Relaxed structures from a DFT study of an adlayer of CHC on Al-terminated θ-CuAl2(001)

They can include metastable forms and reference structures, such as a clean host or a free molecule. Learned potentials proposed many of the starting structures, and made any amorphous part.

A slab (Al64C2Cu24H), relaxed in rev-vdW-DF2 with the first 48 atoms held:
91
Lattice="12.0884 0 0 0 12.0884 0 0 0 25" pbc="T T F"
Al 3.979 0.957 6
Al 10.023 0.957 6
Al 0.957 2.065 6
Al 7.001 2.065 6
Al 5.088 3.979 6
Al 11.132 3.979 6
Al 2.065 5.088 6
Al 8.11 5.088 6
Al 3.979 7.001 6
Al 10.023 7.001 6
Al 0.957 8.11 6
Al 7.001 8.11 6
Al 5.088 10.023 6
Al 11.132 10.023 6
Al 2.065 11.132 6
Al 8.11 11.132 6
Cu 0 0 7.218
Cu 6.044 0 7.218
Cu 3.022 3.022 7.218
Cu 9.066 3.022 7.218
Cu 0 6.044 7.218
Cu 6.044 6.044 7.218
Cu 3.022 9.066 7.218
Cu 9.066 9.066 7.218
Al 2.065 0.957 8.435
Al 8.11 0.957 8.435
Al 5.088 2.065 8.435
Al 11.132 2.065 8.435
Al 0.957 3.979 8.435
Al 7.001 3.979 8.435
Al 3.979 5.088 8.435
Al 10.023 5.088 8.435
Al 2.065 7.001 8.435
Al 8.11 7.001 8.435
Al 5.088 8.11 8.435
Al 11.132 8.11 8.435
Al 0.957 10.023 8.435
Al 7.001 10.023 8.435
Al 3.979 11.132 8.435
Al 10.023 11.132 8.435
Cu 0 0 9.653
Cu 6.044 0 9.653
Cu 3.022 3.022 9.653
Cu 9.066 3.022 9.653
Cu 0 6.044 9.653
Cu 6.044 6.044 9.653
Cu 3.022 9.066 9.653
Cu 9.066 9.066 9.653
Al 3.979 0.967 10.831
Al 0.95 2.081 10.787
Al 6.989 2.066 10.8
Al 5.118 3.984 10.779
Al 2.092 5.099 10.8
Al 8.121 5.096 10.788
Al 3.996 6.999 10.825
Al 10.031 6.994 10.779
Al 0.935 8.142 10.816
Al 5.111 10.007 10.827
Al 2.065 11.159 10.825
Al 8.118 11.152 10.796
Al 10.022 0.971 10.855
Al 11.133 3.975 10.903
Al 7.029 8.091 10.875
Al 11.097 10.045 10.873
Cu 9.057 3.024 11.982
Cu 3.086 3.03 12.099
Cu 3.027 9.085 12.132
Cu 6.045 0.034 12.152
Cu 12.034 0.025 12.167
Cu 0.013 6.014 12.151
Cu 6.122 6.026 12.166
Cu 9.066 9.038 12.178
Al 5.198 2.223 13.044
Al 8.409 6.74 13.048
Al 1.03 3.912 13.068
Al 4.014 5.099 13.125
Al 2.139 6.954 13.083
Al 5.131 8.142 13.117
Al 11.181 8.111 13.123
Al 0.915 9.999 13.113
Al 6.97 10.016 13.125
Al 3.87 11.249 13.076
Al 9.812 11.275 13.082
Al 2 1.038 13.171
Al 7.967 1.083 13.397
Al 11.186 2.063 13.379
Al 7.105 4.05 13.414
Al 10.248 4.837 13.527
C 8.659 2.905 13.971
C 9.969 3.124 14.617
H 10.046 3.084 15.715

A slab (Al64C2Cu24H), relaxed in rev-vdW-DF2 with the first 48 atoms held:
91
Lattice="12.0884 0 0 0 12.0884 0 0 0 25" pbc="T T F"
Al 3.979 0.957 6
Al 10.023 0.957 6
Al 0.957 2.065 6
Al 7.001 2.065 6
Al 5.088 3.979 6
Al 11.132 3.979 6
Al 2.065 5.088 6
Al 8.11 5.088 6
Al 3.979 7.001 6
Al 10.023 7.001 6
Al 0.957 8.11 6
Al 7.001 8.11 6
Al 5.088 10.023 6
Al 11.132 10.023 6
Al 2.065 11.132 6
Al 8.11 11.132 6
Cu 0 0 7.218
Cu 6.044 0 7.218
Cu 3.022 3.022 7.218
Cu 9.066 3.022 7.218
Cu 0 6.044 7.218
Cu 6.044 6.044 7.218
Cu 3.022 9.066 7.218
Cu 9.066 9.066 7.218
Al 2.065 0.957 8.435
Al 8.11 0.957 8.435
Al 5.088 2.065 8.435
Al 11.132 2.065 8.435
Al 0.957 3.979 8.435
Al 7.001 3.979 8.435
Al 3.979 5.088 8.435
Al 10.023 5.088 8.435
Al 2.065 7.001 8.435
Al 8.11 7.001 8.435
Al 5.088 8.11 8.435
Al 11.132 8.11 8.435
Al 0.957 10.023 8.435
Al 7.001 10.023 8.435
Al 3.979 11.132 8.435
Al 10.023 11.132 8.435
Cu 0 0 9.653
Cu 6.044 0 9.653
Cu 3.022 3.022 9.653
Cu 9.066 3.022 9.653
Cu 0 6.044 9.653
Cu 6.044 6.044 9.653
Cu 3.022 9.066 9.653
Cu 9.066 9.066 9.653
Al 3.951 0.959 10.82
Al 10.051 0.976 10.83
Al 6.985 2.089 10.798
Al 5.083 3.97 10.82
Al 2.052 5.065 10.827
Al 8.14 5.071 10.796
Al 3.972 6.983 10.811
Al 10.025 6.972 10.779
Al 0.936 8.142 10.777
Al 5.107 9.997 10.811
Al 11.129 10.015 10.802
Al 2.059 11.145 10.829
Al 8.133 11.14 10.805
Al 0.919 2.094 10.854
Al 11.136 3.983 10.857
Al 7.008 8.091 10.877
Cu 12.051 0.008 12.15
Cu 9.091 3 12.135
Cu 0.041 6.084 12.052
Cu 9.046 8.981 12.143
Cu 3.023 9.085 12.108
Cu 6.023 12.078 12.101
Cu 2.954 3.059 12.181
Cu 6.113 6.048 12.157
Al 2.111 0.892 13.08
Al 8.025 0.912 13.106
Al 5.089 2.079 13.106
Al 6.966 3.922 13.099
Al 4.004 5.178 13.102
Al 8.448 6.656 13.069
Al 2.085 7.087 13.111
Al 5.105 8.139 13.118
Al 11.126 8.07 13.141
Al 0.895 9.959 13.098
Al 6.958 9.993 13.107
Al 3.962 11.148 13.112
Al 9.929 11.05 13.093
Al 10.409 4.81 13.419
Al 10.604 1.576 13.528
Al 1.34 4.491 13.524
C 11.822 3.785 14.468
C 11.775 2.484 14.819
H 0.522 1.957 15.319

A slab (Al64C2Cu24H), relaxed in rev-vdW-DF2 with the first 48 atoms held:
91
Lattice="12.0884 0 0 0 12.0884 0 0 0 25" pbc="T T F"
Al 3.979 0.957 6
Al 10.023 0.957 6
Al 0.957 2.065 6
Al 7.001 2.065 6
Al 5.088 3.979 6
Al 11.132 3.979 6
Al 2.065 5.088 6
Al 8.11 5.088 6
Al 3.979 7.001 6
Al 10.023 7.001 6
Al 0.957 8.11 6
Al 7.001 8.11 6
Al 5.088 10.023 6
Al 11.132 10.023 6
Al 2.065 11.132 6
Al 8.11 11.132 6
Cu 0 0 7.218
Cu 6.044 0 7.218
Cu 3.022 3.022 7.218
Cu 9.066 3.022 7.218
Cu 0 6.044 7.218
Cu 6.044 6.044 7.218
Cu 3.022 9.066 7.218
Cu 9.066 9.066 7.218
Al 2.065 0.957 8.435
Al 8.11 0.957 8.435
Al 5.088 2.065 8.435
Al 11.132 2.065 8.435
Al 0.957 3.979 8.435
Al 7.001 3.979 8.435
Al 3.979 5.088 8.435
Al 10.023 5.088 8.435
Al 2.065 7.001 8.435
Al 8.11 7.001 8.435
Al 5.088 8.11 8.435
Al 11.132 8.11 8.435
Al 0.957 10.023 8.435
Al 7.001 10.023 8.435
Al 3.979 11.132 8.435
Al 10.023 11.132 8.435
Cu 0 0 9.653
Cu 6.044 0 9.653
Cu 3.022 3.022 9.653
Cu 9.066 3.022 9.653
Cu 0 6.044 9.653
Cu 6.044 6.044 9.653
Cu 3.022 9.066 9.653
Cu 9.066 9.066 9.653
Al 3.92 0.883 10.814
Al 9.999 0.959 10.817
Al 0.943 2.062 10.805
Al 6.982 2.084 10.804
Al 5.081 3.985 10.82
Al 11.162 3.986 10.826
Al 2.096 5.07 10.788
Al 8.182 5.145 10.814
Al 3.996 6.97 10.786
Al 10.088 7.046 10.823
Al 7.004 8.122 10.805
Al 5.08 9.992 10.826
Al 11.142 10.012 10.797
Al 2.019 11.065 10.824
Al 8.107 11.154 10.818
Al 0.939 8.127 10.901
Cu 3.053 2.97 12.098
Cu 9.108 3.066 12.133
Cu 6.097 6.012 12.098
Cu 9.094 9.107 12.113
Cu 6 12.047 12.134
Cu 12.047 12.058 12.112
Cu 0.083 6.028 12.18
Cu 3.038 8.985 12.18
C 1.171 7.891 12.945
Al 8.059 1.007 13.141
Al 5.136 2.035 13.093
Al 11.15 2.059 13.129
Al 0.954 3.863 13.105
Al 7.031 3.929 13.093
Al 10.002 5.203 13.1
Al 2.562 6.513 13.126
Al 5.201 8.109 13.107
Al 7.004 10.003 13.129
Al 3.861 11.155 13.101
Al 9.906 11.248 13.065
Al 2.007 0.991 13.157
Al 8.075 7.057 13.156
Al 10.849 7.962 13.321
Al 1.104 10.301 13.32
Al 4.37 4.695 13.407
C 0.466 8.597 14.087
H 0.757 8.309 15.107

A slab (Al64C2Cu24H), relaxed in rev-vdW-DF2 with the first 48 atoms held:
91
Lattice="12.0884 0 0 0 12.0884 0 0 0 25" pbc="T T F"
Al 3.979 0.957 6
Al 10.023 0.957 6
Al 0.957 2.065 6
Al 7.001 2.065 6
Al 5.088 3.979 6
Al 11.132 3.979 6
Al 2.065 5.088 6
Al 8.11 5.088 6
Al 3.979 7.001 6
Al 10.023 7.001 6
Al 0.957 8.11 6
Al 7.001 8.11 6
Al 5.088 10.023 6
Al 11.132 10.023 6
Al 2.065 11.132 6
Al 8.11 11.132 6
Cu 0 0 7.218
Cu 6.044 0 7.218
Cu 3.022 3.022 7.218
Cu 9.066 3.022 7.218
Cu 0 6.044 7.218
Cu 6.044 6.044 7.218
Cu 3.022 9.066 7.218
Cu 9.066 9.066 7.218
Al 2.065 0.957 8.435
Al 8.11 0.957 8.435
Al 5.088 2.065 8.435
Al 11.132 2.065 8.435
Al 0.957 3.979 8.435
Al 7.001 3.979 8.435
Al 3.979 5.088 8.435
Al 10.023 5.088 8.435
Al 2.065 7.001 8.435
Al 8.11 7.001 8.435
Al 5.088 8.11 8.435
Al 11.132 8.11 8.435
Al 0.957 10.023 8.435
Al 7.001 10.023 8.435
Al 3.979 11.132 8.435
Al 10.023 11.132 8.435
Cu 0 0 9.653
Cu 6.044 0 9.653
Cu 3.022 3.022 9.653
Cu 9.066 3.022 9.653
Cu 0 6.044 9.653
Cu 6.044 6.044 9.653
Cu 3.022 9.066 9.653
Cu 9.066 9.066 9.653
Al 3.959 0.899 10.825
Al 10.032 0.972 10.849
Al 7.024 2.079 10.768
Al 11.159 3.97 10.79
Al 2.07 5.104 10.85
Al 8.104 5.078 10.826
Al 3.962 6.996 10.806
Al 10 6.982 10.835
Al 0.94 8.147 10.787
Al 6.982 8.092 10.836
Al 5.09 9.991 10.809
Al 11.135 10.038 10.836
Al 2.057 11.138 10.8
Al 8.134 11.133 10.833
Al 0.964 2.057 10.854
Al 5.114 3.989 10.857
Cu 3.101 2.958 12.052
Cu 9.085 3.022 12.129
Cu 0.009 6.097 12.118
Cu 9.054 9.048 12.145
Cu 3.012 9.088 12.062
Cu 6.052 12.006 12.114
Cu 12.074 0.035 12.157
Cu 6.008 6.023 12.16
Al 5.304 2.022 13.031
Al 8.107 0.945 13.119
Al 11.234 2.206 13.084
Al 7.007 3.968 13.142
Al 10.053 5.07 13.144
Al 8.167 6.905 13.1
Al 2.047 7.133 13.118
Al 11.227 8.243 13.07
Al 6.872 9.85 13.077
Al 3.914 11.115 13.083
Al 9.952 11.175 13.118
Al 4.94 8.03 13.22
Al 1.028 10.086 13.176
Al 1.992 0.829 13.347
Al 0.87 4.172 13.314
Al 3.917 5.265 13.335
C 2.723 3.779 13.934
C 2.981 2.405 14.123
H 3.91 2.102 14.687

A slab (Al64C8Cu24H4), relaxed in rev-vdW-DF2 with the first 48 atoms held:
100
Lattice="12.0884 0 0 0 12.0884 0 0 0 25" pbc="T T F"
Al 3.979 0.957 6
Al 10.023 0.957 6
Al 0.957 2.065 6
Al 7.001 2.065 6
Al 5.088 3.979 6
Al 11.132 3.979 6
Al 2.065 5.088 6
Al 8.11 5.088 6
Al 3.979 7.001 6
Al 10.023 7.001 6
Al 0.957 8.11 6
Al 7.001 8.11 6
Al 5.088 10.023 6
Al 11.132 10.023 6
Al 2.065 11.132 6
Al 8.11 11.132 6
Cu 0 0 7.218
Cu 6.044 0 7.218
Cu 3.022 3.022 7.218
Cu 9.066 3.022 7.218
Cu 0 6.044 7.218
Cu 6.044 6.044 7.218
Cu 3.022 9.066 7.218
Cu 9.066 9.066 7.218
Al 2.065 0.957 8.435
Al 8.11 0.957 8.435
Al 5.088 2.065 8.435
Al 11.132 2.065 8.435
Al 0.957 3.979 8.435
Al 7.001 3.979 8.435
Al 3.979 5.088 8.435
Al 10.023 5.088 8.435
Al 2.065 7.001 8.435
Al 8.11 7.001 8.435
Al 5.088 8.11 8.435
Al 11.132 8.11 8.435
Al 0.957 10.023 8.435
Al 7.001 10.023 8.435
Al 3.979 11.132 8.435
Al 10.023 11.132 8.435
Cu 0 0 9.653
Cu 6.044 0 9.653
Cu 3.022 3.022 9.653
Cu 9.066 3.022 9.653
Cu 0 6.044 9.653
Cu 6.044 6.044 9.653
Cu 3.022 9.066 9.653
Cu 9.066 9.066 9.653
Al 0.93 2.083 10.738
Al 2.136 5.136 10.7
Al 5.199 9.916 10.694
Al 11.165 10.025 10.746
Al 9.983 0.921 10.785
Al 6.982 2.081 10.776
Al 5.094 3.97 10.797
Al 11.126 3.991 10.811
Al 8.167 5.106 10.769
Al 8.09 11.106 10.824
Al 4 0.966 10.855
Al 10.081 7.003 10.857
Al 0.997 8.165 10.921
Al 2.035 11.154 10.857
Al 4.094 6.977 10.98
Al 7.143 8.073 11.055
Cu 6.087 0.013 12.076
Cu 3.1 3.02 12.1
Cu 9.111 3.009 12.085
Cu 0.034 5.995 12.102
Cu 3.035 9.176 12.121
Cu 0.011 12.071 12.105
Cu 6.143 5.871 12.154
Cu 9.195 9.144 12.159
Al 0.956 3.899 13.032
C 1.42 8.233 12.991
Al 3.992 11.215 12.953
Al 11.115 2.025 13.149
Al 7.014 3.737 13.128
Al 2.308 6.474 13.092
C 4.543 6.806 13.062
Al 11.28 8.278 13.072
Al 5.29 8.637 13.127
Al 10.015 11.344 13.058
Al 1.802 1.295 13.168
Al 8.421 6.354 13.226
C 7.646 8.143 13.168
Al 7.982 1.186 13.294
Al 10.414 4.741 13.434
Al 4.48 4.393 13.527
Al 7.495 10.669 13.502
Al 4.981 1.726 13.589
Al 1.355 10.713 13.736
C 3.878 6.122 14.209
C 0.729 8.886 14.152
C 6.934 8.925 14.196
C 2.696 12.082 14.354
C 4.006 0.343 14.753
H 3.978 6.521 15.227
H 0.892 8.457 15.152
H 6.944 8.594 15.244
H 4.533 11.878 15.554

A slab (Al64C8Cu24H4), relaxed in rev-vdW-DF2 with the first 48 atoms held:
100
Lattice="12.0884 0 0 0 12.0884 0 0 0 25" pbc="T T F"
Al 3.979 0.957 6
Al 10.023 0.957 6
Al 0.957 2.065 6
Al 7.001 2.065 6
Al 5.088 3.979 6
Al 11.132 3.979 6
Al 2.065 5.088 6
Al 8.11 5.088 6
Al 3.979 7.001 6
Al 10.023 7.001 6
Al 0.957 8.11 6
Al 7.001 8.11 6
Al 5.088 10.023 6
Al 11.132 10.023 6
Al 2.065 11.132 6
Al 8.11 11.132 6
Cu 0 0 7.218
Cu 6.044 0 7.218
Cu 3.022 3.022 7.218
Cu 9.066 3.022 7.218
Cu 0 6.044 7.218
Cu 6.044 6.044 7.218
Cu 3.022 9.066 7.218
Cu 9.066 9.066 7.218
Al 2.065 0.957 8.435
Al 8.11 0.957 8.435
Al 5.088 2.065 8.435
Al 11.132 2.065 8.435
Al 0.957 3.979 8.435
Al 7.001 3.979 8.435
Al 3.979 5.088 8.435
Al 10.023 5.088 8.435
Al 2.065 7.001 8.435
Al 8.11 7.001 8.435
Al 5.088 8.11 8.435
Al 11.132 8.11 8.435
Al 0.957 10.023 8.435
Al 7.001 10.023 8.435
Al 3.979 11.132 8.435
Al 10.023 11.132 8.435
Cu 0 0 9.653
Cu 6.044 0 9.653
Cu 3.022 3.022 9.653
Cu 9.066 3.022 9.653
Cu 0 6.044 9.653
Cu 6.044 6.044 9.653
Cu 3.022 9.066 9.653
Cu 9.066 9.066 9.653
Al 6.94 2.142 10.705
Al 11.131 3.924 10.731
Al 7.005 8.15 10.72
Al 11.127 10.066 10.713
Al 0.965 2.062 10.775
Al 5.046 4.058 10.836
Al 2.095 5.114 10.787
Al 8.083 5.08 10.833
Al 10.049 6.916 10.809
Al 5.102 10.04 10.753
Al 2.106 11.154 10.757
Al 4.022 0.98 10.906
Al 10.055 0.951 10.856
Al 8.145 11.046 10.895
Al 3.98 7.014 10.951
Al 0.918 8.136 10.955
Cu 0.026 0.019 12.1
Cu 8.959 2.996 12.115
Cu 12.061 5.842 12.089
Cu 6.061 6.121 12.093
Cu 9.275 8.926 12.06
Cu 3.123 3.073 12.178
Cu 3.12 9.09 12.196
Cu 6.118 12.021 12.191
Al 8.264 0.785 12.941
Al 8.04 7.13 13.013
C 4.386 7.213 13.015
C 0.996 8.247 13.022
Al 5.558 2.201 13.088
Al 0.809 3.667 13.077
Al 5.597 8.787 13.131
Al 3.963 11.281 13.143
Al 2.05 1.069 13.162
Al 2.074 6.582 13.191
Al 10.277 4.647 13.277
Al 1.39 10.445 13.293
Al 10.741 10.42 13.377
Al 10.908 1.759 13.549
Al 4.553 4.66 13.503
Al 10.869 7.592 13.521
Al 7.405 4.479 13.578
Al 7.806 10.23 13.655
C 3.791 6.386 14.121
C 0.16 9.023 14.065
C 8.766 5.782 14.31
C 9.293 11.461 14.315
C 9.534 0.715 14.67
C 10.013 6.211 14.795
H 0.413 8.844 15.126
H 3.892 6.748 15.154
H 8.843 1.245 15.358
H 10.474 5.793 15.711

A slab (Al64C8Cu24H4), relaxed in rev-vdW-DF2 with the first 48 atoms held:
100
Lattice="12.0884 0 0 0 12.0884 0 0 0 25" pbc="T T F"
Al 3.979 0.957 6
Al 10.023 0.957 6
Al 0.957 2.065 6
Al 7.001 2.065 6
Al 5.088 3.979 6
Al 11.132 3.979 6
Al 2.065 5.088 6
Al 8.11 5.088 6
Al 3.979 7.001 6
Al 10.023 7.001 6
Al 0.957 8.11 6
Al 7.001 8.11 6
Al 5.088 10.023 6
Al 11.132 10.023 6
Al 2.065 11.132 6
Al 8.11 11.132 6
Cu 0 0 7.218
Cu 6.044 0 7.218
Cu 3.022 3.022 7.218
Cu 9.066 3.022 7.218
Cu 0 6.044 7.218
Cu 6.044 6.044 7.218
Cu 3.022 9.066 7.218
Cu 9.066 9.066 7.218
Al 2.065 0.957 8.435
Al 8.11 0.957 8.435
Al 5.088 2.065 8.435
Al 11.132 2.065 8.435
Al 0.957 3.979 8.435
Al 7.001 3.979 8.435
Al 3.979 5.088 8.435
Al 10.023 5.088 8.435
Al 2.065 7.001 8.435
Al 8.11 7.001 8.435
Al 5.088 8.11 8.435
Al 11.132 8.11 8.435
Al 0.957 10.023 8.435
Al 7.001 10.023 8.435
Al 3.979 11.132 8.435
Al 10.023 11.132 8.435
Cu 0 0 9.653
Cu 6.044 0 9.653
Cu 3.022 3.022 9.653
Cu 9.066 3.022 9.653
Cu 0 6.044 9.653
Cu 6.044 6.044 9.653
Cu 3.022 9.066 9.653
Cu 9.066 9.066 9.653
Al 11.126 10.052 10.702
Al 10.055 0.936 10.835
Al 3.98 0.971 10.817
Al 0.934 2.085 10.763
Al 6.912 2.131 10.802
Al 11.092 3.937 10.791
Al 5.034 4.064 10.843
Al 2.095 5.143 10.797
Al 8.149 5.101 10.756
Al 10.084 6.962 10.799
Al 7.031 8.141 10.769
Al 5.112 10.031 10.771
Al 2.102 11.154 10.75
Al 0.952 8.13 10.94
Al 8.143 11.039 10.888
Al 4.01 7.034 10.975
Cu 9.219 8.945 12.044
Cu 0.034 0.013 12.078
Cu 9.006 2.962 12.096
Cu 3.008 3.083 12.121
Cu 12.02 5.827 12.117
Cu 6.13 12.052 12.149
Cu 6.126 6.121 12.175
Cu 3.142 9.144 12.242
Al 8.274 0.774 12.929
Al 8.313 6.829 13.004
C 4.409 7.221 13.024
C 1.177 8.454 12.974
Al 0.754 3.686 13.067
Al 6.98 3.936 13.091
Al 4.011 11.326 13.142
Al 2.033 1.101 13.168
Al 5.085 1.983 13.174
Al 1.976 6.643 13.211
Al 5.657 8.761 13.159
Al 1.424 10.541 13.331
Al 4.365 4.655 13.441
Al 10.902 7.671 13.421
Al 10.749 10.442 13.359
Al 10.949 1.701 13.545
Al 10.21 4.481 13.502
Al 7.813 10.234 13.669
C 0.201 9.066 14.025
C 3.73 6.418 14.088
C 9.301 11.468 14.318
C 9.67 6.382 14.427
C 9.549 0.718 14.668
H 3.854 6.728 15.136
H 0.438 8.861 15.084
H 8.851 1.274 15.329
C 9.869 5.34 15.255
H 10.277 5.343 16.273

A slab (Al64C12Cu24H6), relaxed in rev-vdW-DF2 with the first 48 atoms held:
106
Lattice="12.0884 0 0 0 12.0884 0 0 0 25" pbc="T T F"
Al 3.979 0.957 6
Al 10.023 0.957 6
Al 0.957 2.065 6
Al 7.001 2.065 6
Al 5.088 3.979 6
Al 11.132 3.979 6
Al 2.065 5.088 6
Al 8.11 5.088 6
Al 3.979 7.001 6
Al 10.023 7.001 6
Al 0.957 8.11 6
Al 7.001 8.11 6
Al 5.088 10.023 6
Al 11.132 10.023 6
Al 2.065 11.132 6
Al 8.11 11.132 6
Cu 0 0 7.218
Cu 6.044 0 7.218
Cu 3.022 3.022 7.218
Cu 9.066 3.022 7.218
Cu 0 6.044 7.218
Cu 6.044 6.044 7.218
Cu 3.022 9.066 7.218
Cu 9.066 9.066 7.218
Al 2.065 0.957 8.435
Al 8.11 0.957 8.435
Al 5.088 2.065 8.435
Al 11.132 2.065 8.435
Al 0.957 3.979 8.435
Al 7.001 3.979 8.435
Al 3.979 5.088 8.435
Al 10.023 5.088 8.435
Al 2.065 7.001 8.435
Al 8.11 7.001 8.435
Al 5.088 8.11 8.435
Al 11.132 8.11 8.435
Al 0.957 10.023 8.435
Al 7.001 10.023 8.435
Al 3.979 11.132 8.435
Al 10.023 11.132 8.435
Cu 0 0 9.653
Cu 6.044 0 9.653
Cu 3.022 3.022 9.653
Cu 9.066 3.022 9.653
Cu 0 6.044 9.653
Cu 6.044 6.044 9.653
Cu 3.022 9.066 9.653
Cu 9.066 9.066 9.653
Al 0.927 2.097 10.722
Al 6.942 2.096 10.732
Al 8.116 5.081 10.739
Al 5.199 9.933 10.663
Al 11.102 10.07 10.734
Al 5.055 3.998 10.797
Al 11.107 3.967 10.799
Al 2.106 5.123 10.755
Al 10.074 6.937 10.83
Al 2.085 11.19 10.809
Al 10.065 0.946 10.852
Al 4.045 0.988 10.879
Al 8.178 11.073 10.869
Al 3.997 7.004 10.962
Al 7.116 8.079 11.004
Al 0.91 8.173 10.963
Cu 3.06 3.019 12.099
Cu 9.069 3.012 12.076
Cu 0.034 5.865 12.076
Cu 9.263 8.951 12.12
Cu 6.213 12.009 12.14
Cu 0.042 12.087 12.065
Cu 6.055 5.908 12.15
Cu 2.957 9.192 12.163
Al 4.067 11.224 12.943
Al 8.237 0.949 12.972
Al 6.879 3.661 13.04
Al 0.889 3.797 13.044
C 4.395 6.938 12.997
C 7.602 8.112 13.075
C 1.14 8.437 13.081
Al 5.314 8.688 13.094
Al 1.798 1.279 13.168
Al 8.309 6.277 13.15
Al 2.064 6.673 13.234
Al 11.102 7.807 13.364
Al 10.811 10.49 13.408
Al 11.016 1.715 13.525
Al 4.947 1.78 13.534
Al 10.435 4.371 13.532
Al 4.35 4.515 13.471
Al 1.51 10.726 13.602
Al 7.769 10.502 13.718
C 0.314 9.225 14.11
C 3.733 6.251 14.16
C 6.94 8.815 14.202
C 2.748 -0.001 14.344
C 9.377 11.523 14.356
C 9.602 0.782 14.648
C 9.565 5.741 14.603
C 4.046 0.385 14.733
C 10.61 6.565 14.865
H 8.861 1.362 15.246
H 3.957 6.599 15.178
H 6.934 8.356 15.201
H 0.442 8.939 15.169
H 4.588 11.946 15.541
H 11.308 6.367 15.703

A slab (Al64C12Cu24H6), relaxed in rev-vdW-DF2 with the first 48 atoms held:
106
Lattice="12.0884 0 0 0 12.0884 0 0 0 25" pbc="T T F"
Al 3.979 0.957 6
Al 10.023 0.957 6
Al 0.957 2.065 6
Al 7.001 2.065 6
Al 5.088 3.979 6
Al 11.132 3.979 6
Al 2.065 5.088 6
Al 8.11 5.088 6
Al 3.979 7.001 6
Al 10.023 7.001 6
Al 0.957 8.11 6
Al 7.001 8.11 6
Al 5.088 10.023 6
Al 11.132 10.023 6
Al 2.065 11.132 6
Al 8.11 11.132 6
Cu 0 0 7.218
Cu 6.044 0 7.218
Cu 3.022 3.022 7.218
Cu 9.066 3.022 7.218
Cu 0 6.044 7.218
Cu 6.044 6.044 7.218
Cu 3.022 9.066 7.218
Cu 9.066 9.066 7.218
Al 2.065 0.957 8.435
Al 8.11 0.957 8.435
Al 5.088 2.065 8.435
Al 11.132 2.065 8.435
Al 0.957 3.979 8.435
Al 7.001 3.979 8.435
Al 3.979 5.088 8.435
Al 10.023 5.088 8.435
Al 2.065 7.001 8.435
Al 8.11 7.001 8.435
Al 5.088 8.11 8.435
Al 11.132 8.11 8.435
Al 0.957 10.023 8.435
Al 7.001 10.023 8.435
Al 3.979 11.132 8.435
Al 10.023 11.132 8.435
Cu 0 0 9.653
Cu 6.044 0 9.653
Cu 3.022 3.022 9.653
Cu 9.066 3.022 9.653
Cu 0 6.044 9.653
Cu 6.044 6.044 9.653
Cu 3.022 9.066 9.653
Cu 9.066 9.066 9.653
Al 0.922 2.081 10.729
Al 8.138 5.106 10.712
Al 5.181 9.956 10.68
Al 9.997 0.911 10.793
Al 7.017 2.064 10.829
Al 5.1 3.979 10.803
Al 11.095 3.961 10.828
Al 2.114 5.113 10.761
Al 10.102 6.972 10.791
Al 11.085 10.088 10.765
Al 8.131 11.085 10.81
Al 2.099 11.208 10.792
Al 4.085 1.016 10.884
Al 0.921 8.184 10.949
Al 4 7.006 10.956
Al 7.103 8.126 10.983
Cu 3.079 3.003 12.115
Cu 9.04 2.998 12.119
Cu 0.011 5.886 12.08
Cu 6.085 5.975 12.147
Cu 9.307 8.979 12.094
Cu 0.013 12.003 12.069
Cu 3.007 9.227 12.151
Cu 6.26 12.081 12.162
Al 4.067 11.274 12.923
Al 0.893 3.815 13.023
Al 8.492 6.407 13.046
C 4.411 6.957 12.99
C 7.635 8.186 13.049
C 1.229 8.454 13.012
Al 6.936 3.901 13.125
Al 5.321 8.709 13.104
Al 1.736 1.268 13.187
Al 10.993 1.771 13.183
Al 2.08 6.66 13.18
Al 11.021 7.7 13.428
Al 4.346 4.543 13.464
Al 7.777 10.57 13.542
Al 7.728 1.423 13.563
Al 4.933 1.796 13.603
Al 10.373 4.348 13.648
Al 10.869 10.41 13.56
Al 1.502 10.645 13.593
C 3.734 6.277 14.144
C 0.327 9.062 14.102
C 6.963 8.891 14.155
C 2.691 12.061 14.333
C 9.385 11.4 14.404
C 9.956 6.316 14.456
C 9.208 0.64 14.643
C 3.995 0.356 14.723
H 9.989 1.278 15.149
H 0.559 8.782 15.146
H 3.937 6.628 15.165
H 7.037 8.502 15.181
C 10.242 5.33 15.336
H 4.541 11.896 15.514
H 10.826 5.448 16.259
